Relaxed structures from a DFT study of the reaction SiH2* → Si* + H2(g) (elimination from an adsorbed fragment; the group's H leaves with one of its own H atoms) bridging the two atoms of one dimer (Si and Si) on otherwise clean Si(001)-2×1

They can include metastable forms and reference structures, such as a clean host or a free molecule. Learned potentials proposed many of the starting structures, and made any amorphous part.

A slab (H32Si113), relaxed in r2SCAN+rVV10 with the first 64 atoms held:
145
Lattice="15.3748 0 0 0 15.3748 0 0 0 25" pbc="T T F"
H 1.922 0.789 6
H 5.766 0.789 6
H 9.609 0.789 6
H 13.453 0.789 6
H 1.922 3.055 6
H 5.766 3.055 6
H 9.609 3.055 6
H 13.453 3.055 6
H 1.922 4.633 6
H 5.766 4.633 6
H 9.609 4.633 6
H 13.453 4.633 6
H 1.922 6.899 6
H 5.766 6.899 6
H 9.609 6.899 6
H 13.453 6.899 6
H 1.922 8.476 6
H 5.766 8.476 6
H 9.609 8.476 6
H 13.453 8.476 6
H 1.922 10.742 6
H 5.766 10.742 6
H 9.609 10.742 6
H 13.453 10.742 6
H 1.922 12.32 6
H 5.766 12.32 6
H 9.609 12.32 6
H 13.453 12.32 6
H 1.922 14.586 6
H 5.766 14.586 6
H 9.609 14.586 6
H 13.453 14.586 6
Si 1.922 1.922 6.968
Si 5.766 1.922 6.968
Si 9.609 1.922 6.968
Si 13.453 1.922 6.968
Si 1.922 5.766 6.968
Si 5.766 5.766 6.968
Si 9.609 5.766 6.968
Si 13.453 5.766 6.968
Si 1.922 9.609 6.968
Si 5.766 9.609 6.968
Si 9.609 9.609 6.968
Si 13.453 9.609 6.968
Si 1.922 13.453 6.968
Si 5.766 13.453 6.968
Si 9.609 13.453 6.968
Si 13.453 13.453 6.968
Si 0 1.922 8.327
Si 3.844 1.922 8.327
Si 7.687 1.922 8.327
Si 11.531 1.922 8.327
Si 0 5.766 8.327
Si 3.844 5.766 8.327
Si 7.687 5.766 8.327
Si 11.531 5.766 8.327
Si 0 9.609 8.327
Si 3.844 9.609 8.327
Si 7.687 9.609 8.327
Si 11.531 9.609 8.327
Si 0 13.453 8.327
Si 3.844 13.453 8.327
Si 7.687 13.453 8.327
Si 11.531 13.453 8.327
Si 15.317 0.003 9.677
Si 3.903 3.842 9.679
Si 7.669 3.842 9.681
Si 11.594 3.844 9.682
Si 15.352 3.846 9.689
Si 3.856 7.685 9.683
Si 7.631 7.687 9.683
Si 11.553 7.688 9.684
Si 15.308 7.686 9.682
Si 3.897 11.536 9.671
Si 7.673 11.532 9.686
Si 11.586 11.528 9.688
Si 15.358 11.534 9.678
Si 3.869 15.373 9.691
Si 7.632 15.373 9.689
Si 11.544 15.373 9.692
Si 1.895 0.002 10.94
Si 1.95 3.846 10.939
Si 9.636 3.838 10.936
Si 1.887 7.687 10.941
Si 9.586 7.688 10.944
Si 1.95 11.536 10.936
Si 9.632 11.515 10.962
Si 9.578 15.357 10.966
Si 13.434 0.012 11.132
Si 5.791 3.833 11.134
Si 5.737 7.683 11.13
Si 13.425 7.694 11.147
Si 13.486 11.544 11.128
Si 5.78 11.552 11.114
Si 13.474 3.856 11.152
Si 5.749 15.367 11.155
Si 1.925 1.925 12.265
Si 9.623 1.92 12.277
Si 1.914 5.766 12.27
Si 9.641 5.765 12.253
Si 1.914 9.614 12.26
Si 9.635 9.59 12.29
Si 9.625 13.429 12.304
Si 1.932 13.455 12.267
Si 13.458 1.928 12.55
Si 5.748 5.756 12.535
Si 5.718 9.631 12.493
Si 13.457 9.631 12.535
Si 13.471 13.469 12.529
Si 5.773 1.919 12.557
Si 13.432 5.778 12.572
Si 5.783 13.44 12.568
Si 7.726 9.558 13.736
Si 0.111 1.821 13.801
Si 7.803 1.787 13.813
Si 3.739 2.029 13.802
Si 11.438 2.031 13.812
Si 3.731 5.651 13.806
Si 11.38 5.686 13.822
Si 7.801 5.753 13.75
Si 0.098 5.876 13.808
Si 0.102 9.511 13.794
Si 3.725 9.724 13.791
Si 11.442 9.697 13.793
Si 3.746 13.34 13.806
Si 11.473 13.34 13.802
Si 7.812 13.486 13.848
Si 0.113 13.567 13.797
Si 0.99 3.849 14.542
Si 2.854 7.689 14.527
Si 0.991 11.537 14.533
Si 2.858 15.371 14.533
Si 10.583 15.359 14.527
Si 8.739 3.783 14.562
Si 8.746 11.468 14.616
Si 8.289 7.685 15.002
Si 10.918 7.716 14.965
Si 8.359 15.341 15.242
Si 0.635 0.004 15.258
Si 3.216 3.839 15.268
Si 10.951 3.848 15.289
Si 0.633 7.697 15.253
Si 3.216 11.529 15.266
Si 11.002 11.514 15.298
Si 9.619 8.798 16.508
